Relaxed structures: I4/mmm In(101) on Pm-3m LuMg(111)

7 cells of In(101) on 3 of LuMg(111), with [12-1] along [1-21]; the film is strained by +3.9% and +3.2% in the plane and −6.0% along its normal. The learned potential PET-MAD placed the film on the substrate, for up to three pairs of terminations. DFT then relaxed up to 6 Å on each side of the interface, with the rest of the substrate held and the rest of the film rigid, and the same atoms of each slab alone.

The interface (In35Lu18Mg18), relaxed in r2SCAN+rVV10:
71
Lattice="0 9.0868 0 -7.8694 -4.5434 0 0 0 38.4" pbc="T T F"
Mg -7.866 -1.515 7.441
Mg -5.243 3.028 7.441
Mg -2.62 7.572 7.441
Lu -7.868 1.51 8.559
Lu -2.621 1.51 8.559
Lu -5.245 6.054 8.559
Mg -5.245 -0.005 9.215
Mg -7.868 4.538 9.215
Mg -2.622 4.538 9.215
Lu -2.623 -1.514 10.44
Lu -5.246 3.03 10.44
Lu 0 3.03 10.44
Mg -7.866 1.513 11.625
Mg -2.62 1.513 11.625
Mg -5.243 6.057 11.625
Lu -5.246 0 12.572
Lu 0 0 12.572
Lu -2.623 4.543 12.572
Mg -2.623 -1.514 13.643
Mg -5.246 3.029 13.643
Mg 0 3.029 13.643
Lu -7.864 1.498 14.71
Lu -2.606 1.518 14.736
Lu -5.203 6.041 14.737
Mg -5.239 -0.006 15.788
Mg -7.844 4.522 15.755
Mg -2.59 4.546 15.987
Lu -7.791 -1.578 16.776
Lu -2.604 -1.445 16.794
Lu -5.259 2.984 16.816
Mg -0.061 5.974 17.792
Mg -2.572 1.596 17.886
Mg -5.12 6.021 17.865
Lu -7.789 4.484 18.933
Lu -5.257 0.001 19.006
Lu -2.575 4.574 19.39
In -7.824 -1.593 19.844
In -2.591 -1.42 19.877
In -5.212 2.986 19.941
In -0.018 6.085 20.81
In -2.603 1.576 20.938
In -5.252 6.023 20.951
In -7.801 4.501 22.078
In -5.312 0.225 22.154
In -2.851 6.22 22.837
In -1.232 3.658 22.905
In -4.437 3.304 23.161
In -2.546 0.019 23.519
In -6.496 -2.232 23.601
In -7.449 1.94 23.725
In -4.94 -2.603 26.035
In -7.188 -0.007 26.035
In -3.816 0.642 26.035
In -0.443 1.291 26.035
In -6.064 3.238 26.035
In -2.692 3.887 26.035
In -1.567 7.132 26.035
In -6.827 -1.976 28.531
In -3.454 -1.327 28.531
In -5.703 1.269 28.531
In -2.33 1.918 28.531
In -4.578 4.514 28.531
In -1.206 5.163 28.531
In -0.082 8.409 28.531
In -5.34 -0.687 31.148
In -1.967 -0.038 31.148
In -7.588 1.91 31.148
In -4.215 2.559 31.148
In -0.843 3.208 31.148
In -6.464 5.155 31.148
In -3.091 5.804 31.148

The strained slab of I4/mmm In(101) alone (In35), relaxed in r2SCAN+rVV10:
35
Lattice="0 9.0868 0 -7.8694 -4.5434 0 0 0 24" pbc="T T F"
In -6.452 -1.74 6.882
In -3.08 -1.091 6.882
In -5.328 1.505 6.882
In -1.956 2.154 6.882
In -7.577 4.101 6.882
In -4.204 4.75 6.882
In -0.831 5.399 6.882
In -5.117 -0.494 9.455
In -1.745 0.155 9.455
In -7.366 2.102 9.455
In -3.993 2.751 9.455
In -0.621 3.4 9.455
In -6.242 5.347 9.455
In -2.869 5.996 9.455
In -4.832 -2.514 11.998
In -7.08 0.083 11.998
In -3.708 0.732 11.998
In -0.335 1.381 11.998
In -5.956 3.328 11.998
In -2.584 3.977 11.998
In -1.459 7.222 11.998
In -6.719 -1.887 14.493
In -3.346 -1.237 14.493
In -5.595 1.359 14.493
In -2.222 2.008 14.493
In -7.843 3.955 14.493
In -4.471 4.604 14.493
In -1.098 5.253 14.493
In -5.232 -0.597 17.11
In -1.859 0.052 17.11
In -7.48 1.999 17.11
In -4.108 2.648 17.11
In -0.735 3.297 17.11
In -6.356 5.245 17.11
In -2.983 5.894 17.11

The interface (In35Lu18Mg18), relaxed in r2SCAN+rVV10:
71
Lattice="0 9.0868 0 -7.8694 -4.5434 0 0 0 38.4" pbc="T T F"
Lu -7.869 -4.541 7.461
Lu -5.245 0.002 7.461
Lu -2.622 4.545 7.461
Mg -7.868 -1.514 8.484
Mg -2.622 -1.514 8.484
Mg -5.245 3.03 8.484
Lu -5.243 -3.027 9.425
Lu -7.866 1.516 9.425
Lu -2.619 1.516 9.425
Mg -5.243 0 10.563
Mg -7.866 4.543 10.563
Mg -2.62 4.543 10.563
Lu -2.625 -1.514 11.649
Lu -5.248 3.029 11.649
Lu -0.002 3.029 11.649
Mg -5.246 -3.029 12.672
Mg -2.623 1.514 12.672
Mg 0 6.058 12.672
Lu -5.246 0 13.743
Lu 0 0 13.743
Lu -2.623 4.543 13.743
Mg -7.795 -1.554 14.793
Mg -2.614 -1.446 14.898
Mg -5.299 2.993 14.902
Lu -2.585 1.646 15.835
Lu -0.081 5.966 15.826
Lu -5.153 6.011 15.945
Mg -5.201 0.099 16.781
Mg -0.045 9.006 16.792
Mg -2.603 4.548 17.302
Lu -7.606 -1.651 17.916
Lu -2.673 -1.31 18.16
Lu -5.42 2.991 18.164
Mg -2.529 1.729 19.005
Mg -0.139 5.904 18.96
Mg -5.111 6.003 19.35
In -5.341 -0.02 19.692
In -0.011 0.119 19.704
In -0.487 3.349 20.84
In -3.782 3.632 20.772
In -2.296 6.094 20.833
In -2.802 -0.118 21.345
In -6.51 2.442 21.291
In -2.34 2.364 23.217
In -0.435 8.718 23.196
In -6.913 -2.135 23.296
In -5.125 0.487 23.329
In -0.574 5.437 23.383
In -3.771 6.675 23.378
In -5.13 3.983 23.48
In -3.628 -0.925 25.976
In -7 -0.276 25.976
In -1.379 1.671 25.976
In -4.752 2.32 25.976
In -2.504 4.916 25.976
In -5.876 5.565 25.976
In -0.255 7.513 25.976
In -7.724 -4.17 28.471
In -5.476 -1.574 28.471
In -3.228 1.022 28.471
In -6.6 1.671 28.471
In -0.979 3.618 28.471
In -4.352 4.268 28.471
In -2.103 6.864 28.471
In -7.336 -2.217 31.089
In -1.715 -0.27 31.089
In -5.088 0.379 31.089
In -2.84 2.975 31.089
In -6.212 3.624 31.089
In -0.591 5.572 31.089
In -3.964 6.221 31.089
